Relaxed structures from a DFT study of Co on Al's site at the 1/2⟨110⟩ edge dislocation in Al (Fm-3m)

They can include metastable forms and reference structures, such as a clean host or a free molecule. Learned potentials proposed many of the starting structures, and made any amorphous part.

The defect in the dipole's cell (Al743Co), relaxed in PBEsol with the first 504 atoms held:
744
Lattice="44.2214 0 0 0.0733 27.8419 2.4589 0 0 9.8355" pbc="T T T"
Al 5.705 1.381 0.748
Al 17.616 1.38 0.744
Al 8.663 1.494 0.717
Al 11.652 1.538 0.703
Al 14.649 1.497 0.713
Al 29.39 0.795 0.841
Al 26.454 0.918 0.82
Al 23.516 1.069 0.798
Al 44.054 1.094 0.795
Al 2.763 1.239 0.775
Al 20.571 1.227 0.774
Al 29.549 7.71 0.784
Al 32.38 7.662 0.786
Al 35.214 7.672 0.785
Al 38.047 7.735 0.78
Al 26.724 7.805 0.781
Al 40.875 7.838 0.775
Al 23.913 7.932 0.781
Al 43.688 7.966 0.775
Al 2.254 8.104 0.787
Al 21.132 8.079 0.795
Al 18.395 8.247 0.841
Al 4.997 8.258 0.827
Al 7.69 8.405 0.917
Al 15.707 8.394 0.939
Al 10.361 8.413 1.019
Al 13.035 8.398 1.031
Al 7.086 3.719 1.524
Al 16.238 3.718 1.517
Al 10.112 3.793 1.476
Al 13.195 3.79 1.47
Al 33.798 3.027 1.644
Al 27.994 3.139 1.628
Al 30.898 3.052 1.641
Al 36.697 3.073 1.636
Al 39.597 3.172 1.621
Al 25.085 3.265 1.61
Al 42.499 3.298 1.605
Al 1.188 3.435 1.587
Al 22.164 3.411 1.589
Al 4.118 3.578 1.564
Al 19.221 3.568 1.561
Al 28.193 10.083 1.593
Al 25.406 10.202 1.598
Al 0.751 10.38 1.605
Al 22.637 10.352 1.61
Al 3.505 10.539 1.625
Al 19.889 10.521 1.634
Al 22.864 17.443 1.628
Al 20.097 17.596 1.641
Al 6.101 17.719 1.649
Al 17.312 17.719 1.646
Al 8.904 17.8 1.65
Al 11.71 17.828 1.65
Al 14.514 17.8 1.649
Al 6.241 10.697 1.658
Al 17.155 10.689 1.668
Al 8.977 10.79 1.696
Al 11.7 10.8 1.716
Al 14.421 10.78 1.704
Al 11.655 6.036 2.095
Al 8.524 6.027 2.199
Al 14.783 6.018 2.173
Al 5.454 5.922 2.335
Al 17.883 5.912 2.322
Al 32.364 5.342 2.441
Al 29.497 5.393 2.436
Al 35.23 5.352 2.439
Al 38.097 5.42 2.431
Al 26.625 5.492 2.425
Al 40.967 5.527 2.42
Al 23.745 5.62 2.411
Al 43.842 5.652 2.407
Al 2.512 5.784 2.388
Al 20.845 5.761 2.386
Al 26.855 12.482 2.41
Al 24.095 12.63 2.425
Al 2.047 12.819 2.445
Al 21.346 12.799 2.448
Al 24.37 19.717 2.442
Al 1.468 26.739 2.443
Al 22.008 26.727 2.445
Al 4.394 26.88 2.424
Al 19.069 26.879 2.423
Al 7.321 27.003 2.404
Al 16.133 27.007 2.401
Al 4.802 12.976 2.467
Al 18.598 12.964 2.473
Al 7.563 13.094 2.491
Al 10.326 13.146 2.512
Al 13.083 13.143 2.515
Al 15.841 13.085 2.497
Al 21.592 19.866 2.459
Al 4.633 19.992 2.464
Al 18.784 19.995 2.46
Al 7.463 20.091 2.46
Al 10.297 20.148 2.455
Al 13.13 20.15 2.454
Al 15.961 20.096 2.456
Al 24.955 26.569 2.469
Al 22.045 1.147 3.245
Al 1.297 1.166 3.244
Al 4.233 1.311 3.221
Al 19.095 1.305 3.219
Al 7.181 1.444 3.191
Al 16.135 1.446 3.186
Al 10.153 1.526 3.166
Al 13.155 1.528 3.164
Al 30.964 7.679 3.245
Al 33.797 7.66 3.245
Al 36.631 7.697 3.241
Al 28.135 7.753 3.241
Al 39.463 7.782 3.236
Al 25.316 7.866 3.239
Al 42.284 7.9 3.233
Al 0.865 8.034 3.237
Al 22.517 8.003 3.244
Al 25.527 14.91 3.235
Al 27.922 0.852 3.29
Al 24.986 0.992 3.268
Al 42.591 1.023 3.263
Al 3.632 8.179 3.261
Al 19.757 8.16 3.271
Al 6.349 8.34 3.325
Al 17.047 8.333 3.343
Al 22.78 15.08 3.26
Al 20.027 15.244 3.281
Al 3.373 15.255 3.282
Al 6.145 15.385 3.292
Al 17.263 15.379 3.293
Al 8.927 15.467 3.3
Al 11.709 15.494 3.305
Al 14.488 15.464 3.302
Al 23.22 22.108 3.301
Al 20.329 22.245 3.282
Al 5.983 22.359 3.272
Al 8.851 22.444 3.263
Al 14.583 22.448 3.261
Al 17.453 22.364 3.269
Al 11.717 22.477 3.258
Al 9.027 8.428 3.433
Al 11.697 8.394 3.499
Al 14.37 8.41 3.452
Al 11.652 3.796 3.923
Al 2.65 3.506 4.036
Al 20.697 3.488 4.035
Al 17.735 3.647 4
Al 5.596 3.651 4.005
Al 8.59 3.769 3.958
Al 14.726 3.768 3.95
Al 32.348 3.03 4.102
Al 35.247 3.042 4.1
Al 29.447 3.089 4.094
Al 38.147 3.118 4.088
Al 26.541 3.199 4.078
Al 41.047 3.233 4.072
Al 23.627 3.337 4.059
Al 43.952 3.366 4.055
Al 29.592 10.04 4.051
Al 26.798 10.138 4.054
Al 24.019 10.274 4.062
Al 43.587 10.305 4.057
Al 21.261 10.434 4.079
Al 2.13 10.458 4.072
Al 4.874 10.62 4.099
Al 18.521 10.609 4.109
Al 15.787 10.747 4.146
Al 7.609 10.757 4.136
Al 24.239 17.359 4.075
Al 21.483 17.522 4.095
Al 4.702 17.663 4.107
Al 18.706 17.662 4.103
Al 7.502 17.765 4.108
Al 10.307 17.821 4.109
Al 13.113 17.821 4.108
Al 15.914 17.766 4.107
Al 24.828 24.307 4.126
Al 21.895 24.46 4.102
Al 4.472 24.598 4.084
Al 18.979 24.6 4.082
Al 7.372 24.71 4.068
Al 16.072 24.715 4.065
Al 10.271 24.779 4.057
Al 13.17 24.782 4.056
Al 10.341 10.801 4.169
Al 13.059 10.794 4.173
Al 10.096 6.039 4.586
Al 13.213 6.032 4.57
Al 6.968 5.985 4.738
Al 16.353 5.978 4.715
Al 19.376 5.836 4.822
Al 3.973 5.853 4.828
Al 11.724 27.094 4.846
Al 33.797 5.339 4.899
Al 28.062 5.438 4.89
Al 30.931 5.361 4.898
Al 36.663 5.38 4.894
Al 39.532 5.47 4.885
Al 25.187 5.554 4.878
Al 42.403 5.588 4.873
Al 1.063 5.718 4.858
Al 22.299 5.689 4.859
Al 25.473 12.552 4.875
Al 22.72 12.714 4.894
Al 3.424 12.899 4.914
Al 19.973 12.884 4.919
Al 6.181 13.042 4.938
Al 17.221 13.032 4.944
Al 22.986 19.793 4.912
Al 20.191 19.933 4.919
Al 6.047 20.046 4.921
Al 17.374 20.05 4.917
Al 8.88 20.126 4.916
Al 14.546 20.129 4.914
Al 11.713 20.156 4.913
Al 26.432 26.49 4.943
Al 23.481 26.648 4.915
Al 2.931 26.811 4.892
Al 20.538 26.804 4.893
Al 5.857 26.946 4.872
Al 17.601 26.947 4.871
Al 8.787 27.05 4.854
Al 14.664 27.054 4.852
Al 8.945 13.128 4.961
Al 14.462 13.121 4.967
Al 11.705 13.151 4.976
Al 8.663 1.494 5.635
Al 11.652 1.538 5.621
Al 14.649 1.497 5.631
Al 26.454 0.919 5.738
Al 23.516 1.069 5.716
Al 44.054 1.094 5.713
Al 2.763 1.239 5.692
Al 20.571 1.227 5.692
Al 5.705 1.381 5.666
Al 17.616 1.38 5.662
Al 29.549 7.71 5.702
Al 32.38 7.662 5.704
Al 35.214 7.672 5.702
Al 38.047 7.735 5.698
Al 26.724 7.805 5.698
Al 40.875 7.838 5.693
Al 23.913 7.932 5.698
Al 43.688 7.966 5.693
Al 2.254 8.104 5.704
Al 21.132 8.079 5.712
Al 4.997 8.258 5.745
Al 24.154 14.994 5.707
Al 21.405 15.164 5.73
Al 4.758 15.325 5.746
Al 18.647 15.317 5.747
Al 21.772 22.178 5.749
Al 4.548 22.304 5.736
Al 18.89 22.308 5.734
Al 7.418 22.407 5.726
Al 16.018 22.412 5.723
Al 10.284 22.468 5.719
Al 13.15 22.47 5.718
Al 29.39 0.795 5.759
Al 18.395 8.247 5.759
Al 7.69 8.405 5.835
Al 7.536 15.433 5.756
Al 15.876 15.428 5.757
Al 10.318 15.488 5.762
Al 13.099 15.486 5.763
Al 24.678 22.036 5.776
Al 10.361 8.413 5.937
Al 13.035 8.397 5.948
Al 15.707 8.394 5.856
Al 7.086 3.719 6.442
Al 16.238 3.718 6.435
Al 10.112 3.792 6.393
Al 13.195 3.789 6.388
Al 27.994 3.139 6.546
Al 39.597 3.172 6.539
Al 25.085 3.265 6.528
Al 42.499 3.298 6.522
Al 1.188 3.435 6.505
Al 22.164 3.411 6.507
Al 4.118 3.578 6.481
Al 19.221 3.568 6.479
Al 28.193 10.083 6.511
Al 25.406 10.202 6.516
Al 0.751 10.38 6.522
Al 22.637 10.352 6.528
Al 3.505 10.539 6.543
Al 22.864 17.443 6.545
Al 20.435 24.532 6.55
Al 5.922 24.658 6.534
Al 17.525 24.662 6.532
Al 8.822 24.752 6.52
Al 11.72 24.79 6.514
Al 14.621 24.756 6.518
Al 33.798 3.027 6.561
Al 30.898 3.052 6.558
Al 36.697 3.073 6.554
Al 19.889 10.521 6.552
Al 6.241 10.697 6.576
Al 17.155 10.689 6.586
Al 8.977 10.79 6.614
Al 11.7 10.8 6.634
Al 14.421 10.78 6.622
Al 20.097 17.596 6.559
Al 6.101 17.719 6.567
Al 17.312 17.719 6.564
Al 8.904 17.8 6.567
Al 11.71 17.828 6.567
Al 14.514 17.8 6.566
Al 23.359 24.385 6.572
Al 3.02 24.534 6.551
Al 11.655 6.036 7.013
Al 8.525 6.027 7.116
Al 14.782 6.018 7.09
Al 17.883 5.912 7.24
Al 38.097 5.42 7.349
Al 26.625 5.492 7.343
Al 40.967 5.527 7.338
Al 23.745 5.62 7.328
Al 43.842 5.652 7.325
Al 2.512 5.784 7.306
Al 20.845 5.761 7.304
Al 5.454 5.922 7.253
Al 26.855 12.481 7.327
Al 24.095 12.63 7.343
Al 4.394 26.88 7.342
Al 19.069 26.879 7.341
Al 7.321 27.003 7.321
Al 16.133 27.007 7.319
Al 10.255 27.081 7.307
Al 13.195 27.084 7.307
Al 32.364 5.342 7.358
Al 29.497 5.393 7.354
Al 35.23 5.352 7.356
Al 2.047 12.819 7.362
Al 21.346 12.799 7.365
Al 4.802 12.976 7.385
Al 18.598 12.964 7.391
Al 7.563 13.094 7.408
Al 10.326 13.146 7.43
Al 13.083 13.143 7.433
Al 15.841 13.085 7.415
Al 24.37 19.717 7.36
Al 21.592 19.866 7.376
Al 4.633 19.992 7.382
Al 18.784 19.995 7.377
Al 7.463 20.091 7.377
Al 10.297 20.148 7.373
Al 13.13 20.15 7.372
Al 15.961 20.096 7.374
Al 24.955 26.569 7.387
Al 1.468 26.739 7.361
Al 22.008 26.727 7.363
Al 4.233 1.311 8.139
Al 19.095 1.305 8.136
Al 7.181 1.444 8.108
Al 16.135 1.446 8.104
Al 10.153 1.526 8.083
Al 13.154 1.528 8.081
Al 27.922 0.852 8.207
Al 24.986 0.992 8.185
Al 42.591 1.023 8.18
Al 22.045 1.147 8.163
Al 1.297 1.166 8.161
Al 30.964 7.68 8.162
Al 33.797 7.66 8.162
Al 36.631 7.697 8.159
Al 28.135 7.753 8.158
Al 39.463 7.782 8.153
Al 25.316 7.866 8.156
Al 42.284 7.9 8.15
Al 0.865 8.034 8.155
Al 22.518 8.003 8.161
Al 3.632 8.179 8.178
Al 19.757 8.159 8.188
Al 6.349 8.34 8.242
Al 25.527 14.91 8.153
Al 22.78 15.08 8.178
Al 20.027 15.244 8.198
Al 3.373 15.255 8.199
Al 6.145 15.385 8.21
Al 17.263 15.379 8.211
Al 8.927 15.467 8.218
Al 11.709 15.494 8.223
Al 14.488 15.464 8.22
Al 23.22 22.108 8.219
Al 20.329 22.245 8.2
Al 5.983 22.359 8.19
Al 8.851 22.444 8.18
Al 14.583 22.448 8.178
Al 17.453 22.364 8.187
Al 11.717 22.477 8.176
Al 17.047 8.334 8.26
Al 9.026 8.428 8.35
Al 11.697 8.394 8.416
Al 14.37 8.41 8.369
Al 11.652 3.796 8.841
Al 17.735 3.647 8.917
Al 5.597 3.651 8.922
Al 8.59 3.769 8.875
Al 14.726 3.768 8.867
Al 32.348 3.03 9.02
Al 35.247 3.042 9.017
Al 29.447 3.089 9.011
Al 38.147 3.118 9.005
Al 26.541 3.199 8.996
Al 41.047 3.233 8.989
Al 23.627 3.337 8.976
Al 43.952 3.366 8.972
Al 2.649 3.506 8.953
Al 20.697 3.488 8.953
Al 29.592 10.04 8.968
Al 26.798 10.138 8.971
Al 24.019 10.274 8.979
Al 43.587 10.305 8.975
Al 21.261 10.434 8.996
Al 2.13 10.458 8.99
Al 4.874 10.62 9.017
Al 18.522 10.609 9.026
Al 24.239 17.359 8.993
Al 21.483 17.522 9.012
Al 4.702 17.663 9.024
Al 18.706 17.662 9.021
Al 7.502 17.765 9.025
Al 10.307 17.821 9.026
Al 13.113 17.821 9.025
Al 15.914 17.766 9.024
Al 24.828 24.307 9.044
Al 21.895 24.46 9.019
Al 4.472 24.598 9.001
Al 18.979 24.6 8.999
Al 7.372 24.71 8.985
Al 16.072 24.715 8.983
Al 10.271 24.779 8.975
Al 13.17 24.782 8.974
Al 15.787 10.747 9.063
Al 7.609 10.757 9.053
Al 10.341 10.801 9.086
Al 13.059 10.794 9.09
Al 10.095 6.039 9.503
Al 13.213 6.032 9.488
Al 16.352 5.978 9.631
Al 19.376 5.836 9.739
Al 3.973 5.853 9.745
Al 6.968 5.985 9.654
Al 33.797 5.339 9.816
Al 28.062 5.438 9.807
Al 30.931 5.361 9.815
Al 36.663 5.38 9.811
Al 39.532 5.47 9.802
Al 25.187 5.554 9.795
Al 42.403 5.588 9.79
Al 1.063 5.718 9.775
Al 22.299 5.689 9.777
Al 25.473 12.552 9.792
Al 22.72 12.714 9.812
Al 3.424 12.899 9.832
Al 19.973 12.884 9.837
Al 22.986 19.793 9.829
Al 20.191 19.933 9.836
Al 6.047 20.046 9.838
Al 17.374 20.05 9.834
Al 8.88 20.126 9.833
Al 14.546 20.129 9.831
Al 11.713 20.156 9.83
Al 23.481 26.648 9.833
Al 2.931 26.811 9.81
Al 20.538 26.804 9.81
Al 5.857 26.946 9.79
Al 17.601 26.948 9.788
Al 8.787 27.05 9.771
Al 11.724 27.094 9.764
Al 14.664 27.054 9.77
Al 6.181 13.042 9.855
Al 17.221 13.032 9.861
Al 8.945 13.128 9.878
Al 14.462 13.122 9.884
Al 11.705 13.151 9.893
Al 26.432 26.49 9.86
Al 24.154 14.994 10.624
Al 21.405 15.164 10.648
Al 7.418 22.407 10.643
Al 16.018 22.412 10.64
Al 10.284 22.468 10.636
Al 13.15 22.47 10.635
Al 4.758 15.325 10.664
Al 18.647 15.317 10.664
Al 7.536 15.433 10.673
Al 15.876 15.428 10.674
Al 10.318 15.488 10.68
Al 13.099 15.486 10.681
Al 24.677 22.036 10.693
Al 21.772 22.178 10.667
Al 4.548 22.304 10.654
Al 18.89 22.308 10.651
Al 17.525 24.662 11.449
Al 8.822 24.751 11.437
Al 11.72 24.79 11.431
Al 14.621 24.756 11.435
Al 23.359 24.385 11.489
Al 3.02 24.534 11.468
Al 20.435 24.532 11.468
Al 5.922 24.658 11.452
Al 10.255 27.081 12.225
Al 13.195 27.084 12.224
Al 35.271 0.732 0.846
Al 38.199 0.82 0.828
Al 41.124 0.948 0.81
Al 32.339 0.717 0.85
Al 31.079 17.033 1.54
Al 33.78 17.004 1.545
Al 36.508 17.093 1.516
Al 30.993 10.009 1.591
Al 33.797 9.988 1.591
Al 36.603 10.025 1.59
Al 39.406 10.112 1.593
Al 42.197 10.237 1.595
Al 28.349 17.116 1.568
Al 39.274 17.116 1.611
Al 25.612 17.275 1.603
Al 41.989 17.308 1.633
Al 0.521 17.462 1.641
Al 3.302 17.6 1.647
Al 35.177 19.44 2.112
Al 32.497 19.425 2.185
Al 37.782 19.35 2.337
Al 29.809 19.416 2.287
Al 32.407 12.328 2.397
Al 35.188 12.335 2.397
Al 29.627 12.378 2.4
Al 37.967 12.401 2.404
Al 40.743 12.514 2.418
Al 43.509 12.662 2.43
Al 27.111 19.547 2.391
Al 40.453 19.577 2.437
Al 43.224 19.735 2.464
Al 1.807 19.867 2.467
Al 30.882 26.311 2.527
Al 33.904 26.252 2.527
Al 36.865 26.317 2.508
Al 27.912 26.417 2.497
Al 39.805 26.432 2.471
Al 42.758 26.593 2.46
Al 31.036 14.686 3.192
Al 33.795 14.661 3.192
Al 36.555 14.7 3.206
Al 28.279 14.771 3.211
Al 39.32 14.79 3.239
Al 30.864 0.746 3.305
Al 33.805 0.713 3.309
Al 36.735 0.767 3.299
Al 39.663 0.884 3.278
Al 42.074 14.944 3.256
Al 0.608 15.103 3.27
Al 26.151 21.959 3.344
Al 41.546 21.971 3.307
Al 0.234 22.114 3.295
Al 3.111 22.242 3.282
Al 38.557 21.8 3.353
Al 35.476 21.745 3.544
Al 29.202 21.823 3.458
Al 32.326 21.775 3.611
Al 35.202 10.001 4.049
Al 32.436 17.016 3.996
Al 35.154 17.032 3.964
Al 29.713 17.06 4.012
Al 37.883 17.074 4.022
Al 26.977 17.186 4.045
Al 32.395 9.992 4.05
Al 38.005 10.065 4.051
Al 40.803 10.17 4.053
Al 40.615 17.229 4.088
Al 43.361 17.384 4.098
Al 1.912 17.53 4.103
Al 39.924 24.172 4.12
Al 42.877 24.326 4.114
Al 1.568 24.466 4.099
Al 30.819 24.036 4.216
Al 33.907 23.99 4.217
Al 36.957 24.034 4.172
Al 27.798 24.149 4.159
Al 33.802 19.421 4.626
Al 31.129 19.404 4.697
Al 36.451 19.373 4.751
Al 28.451 19.463 4.806
Al 31.016 12.345 4.857
Al 33.798 12.32 4.858
Al 28.241 12.425 4.865
Al 36.579 12.362 4.862
Al 39.356 12.448 4.874
Al 42.124 12.59 4.883
Al 0.665 12.742 4.897
Al 39.107 19.507 4.913
Al 25.745 19.634 4.882
Al 41.843 19.663 4.92
Al 0.407 19.8 4.926
Al 3.218 19.931 4.926
Al 38.343 26.38 4.95
Al 41.287 26.52 4.921
Al 44.226 26.667 4.909
Al 32.391 26.267 4.991
Al 35.386 26.273 4.986
Al 29.396 26.353 4.974
Al 32.415 14.664 5.644
Al 38.2 0.822 5.748
Al 41.127 0.952 5.73
Al 29.658 14.724 5.66
Al 35.175 14.669 5.655
Al 37.94 14.733 5.687
Al 26.901 14.835 5.681
Al 40.691 14.88 5.708
Al 43.447 15.031 5.724
Al 1.987 15.181 5.734
Al 1.677 22.178 5.749
Al 32.334 0.718 5.768
Al 35.27 0.736 5.765
Al 27.652 21.887 5.845
Al 40.107 21.925 5.772
Al 43.016 22.05 5.758
Al 37.08 21.768 5.917
Al 30.775 21.786 6.011
Al 33.957 21.731 6.088
Al 36.521 17.017 6.443
Al 30.993 10.01 6.51
Al 33.799 9.993 6.51
Al 36.603 10.028 6.51
Al 39.404 10.116 6.512
Al 42.196 10.239 6.514
Al 31.089 17.035 6.464
Al 33.801 16.986 6.456
Al 28.348 17.113 6.488
Al 39.221 17.175 6.543
Al 25.611 17.272 6.521
Al 41.965 17.321 6.558
Al 0.518 17.46 6.56
Al 3.302 17.6 6.566
Al 29.298 24.08 6.642
Al 38.457 24.115 6.606
Al 26.307 24.228 6.601
Al 41.416 24.265 6.576
Al 0.116 24.399 6.567
Al 32.38 23.991 6.688
Al 35.458 23.987 6.665
Al 32.478 19.419 7.123
Al 35.119 19.296 7.164
Al 29.8 19.414 7.211
Al 32.409 12.333 7.317
Al 35.191 12.343 7.321
Al 29.63 12.381 7.319
Al 37.963 12.406 7.331
Al 40.739 12.523 7.337
Al 43.507 12.666 7.348
Al 27.108 19.546 7.31
Al 37.687 19.467 7.429
Al 40.422 19.613 7.38
Al 43.214 19.734 7.383
Al 1.804 19.866 7.387
Al 30.893 26.297 7.441
Al 33.895 26.256 7.449
Al 36.867 26.313 7.436
Al 27.912 26.418 7.416
Al 39.82 26.45 7.399
Al 42.761 26.597 7.376
Al 31.044 14.697 8.111
Al 33.8 14.671 8.112
Al 36.554 14.747 8.14
Al 28.281 14.773 8.129
Al 30.868 0.745 8.221
Al 33.806 0.711 8.225
Al 36.734 0.774 8.215
Al 39.659 0.878 8.197
Al 39.312 14.809 8.156
Al 42.066 14.956 8.172
Al 0.607 15.104 8.188
Al 41.576 21.994 8.226
Al 0.236 22.112 8.213
Al 3.113 22.241 8.201
Al 38.675 21.878 8.262
Al 26.151 21.96 8.26
Al 29.189 21.827 8.374
Al 35.619 21.575 8.475
Al 32.368 21.766 8.518
Al 32.472 17.039 8.918
Al 29.727 17.066 8.927
Al 35.185 17.098 8.943
Al 32.396 9.995 8.968
Al 35.202 10.001 8.969
Al 38.002 10.064 8.97
Al 40.801 10.175 8.97
Al 26.983 17.188 8.964
Al 37.856 17.159 8.979
Al 40.586 17.252 9.006
Al 43.35 17.389 9.013
Al 1.907 17.531 9.022
Al 42.879 24.331 9.033
Al 1.569 24.465 9.018
Al 30.819 24.029 9.12
Al 33.96 23.957 9.125
Al 36.943 23.966 9.097
Al 27.796 24.151 9.079
Al 39.948 24.195 9.063
Al 31.177 19.411 9.606
Al 33.934 19.459 9.58
Co 36.469 19.185 9.749
Al 28.473 19.466 9.722
Al 31.017 12.347 9.773
Al 33.801 12.326 9.776
Al 28.24 12.425 9.78
Al 36.577 12.385 9.78
Al 39.351 12.456 9.79
Al 42.126 12.585 9.797
Al 0.667 12.741 9.813
Al 38.98 19.545 9.798
Al 25.752 19.635 9.799
Al 41.805 19.67 9.833
Al 0.392 19.8 9.843
Al 3.216 19.931 9.843
Al 41.293 26.525 9.85
Al 44.227 26.668 9.829
Al 32.403 26.256 9.899
Al 35.391 26.266 9.899
Al 29.4 26.352 9.887
Al 38.33 26.363 9.87
Al 29.661 14.724 10.577
Al 32.417 14.669 10.564
Al 35.176 14.711 10.571
Al 26.903 14.836 10.599
Al 37.933 14.778 10.597
Al 40.7 14.858 10.619
Al 43.449 15.025 10.638
Al 1.988 15.181 10.653
Al 40.078 21.905 10.709
Al 43.009 22.046 10.681
Al 1.673 22.177 10.665
Al 37.032 21.571 10.769
Al 27.65 21.884 10.763
Al 30.769 21.787 10.908
Al 33.833 21.804 10.988
Al 38.418 24.06 11.513
Al 26.307 24.227 11.518
Al 41.408 24.251 11.505
Al 0.113 24.396 11.484
Al 32.337 24.031 11.604
Al 35.473 23.967 11.564
Al 29.3 24.079 11.56
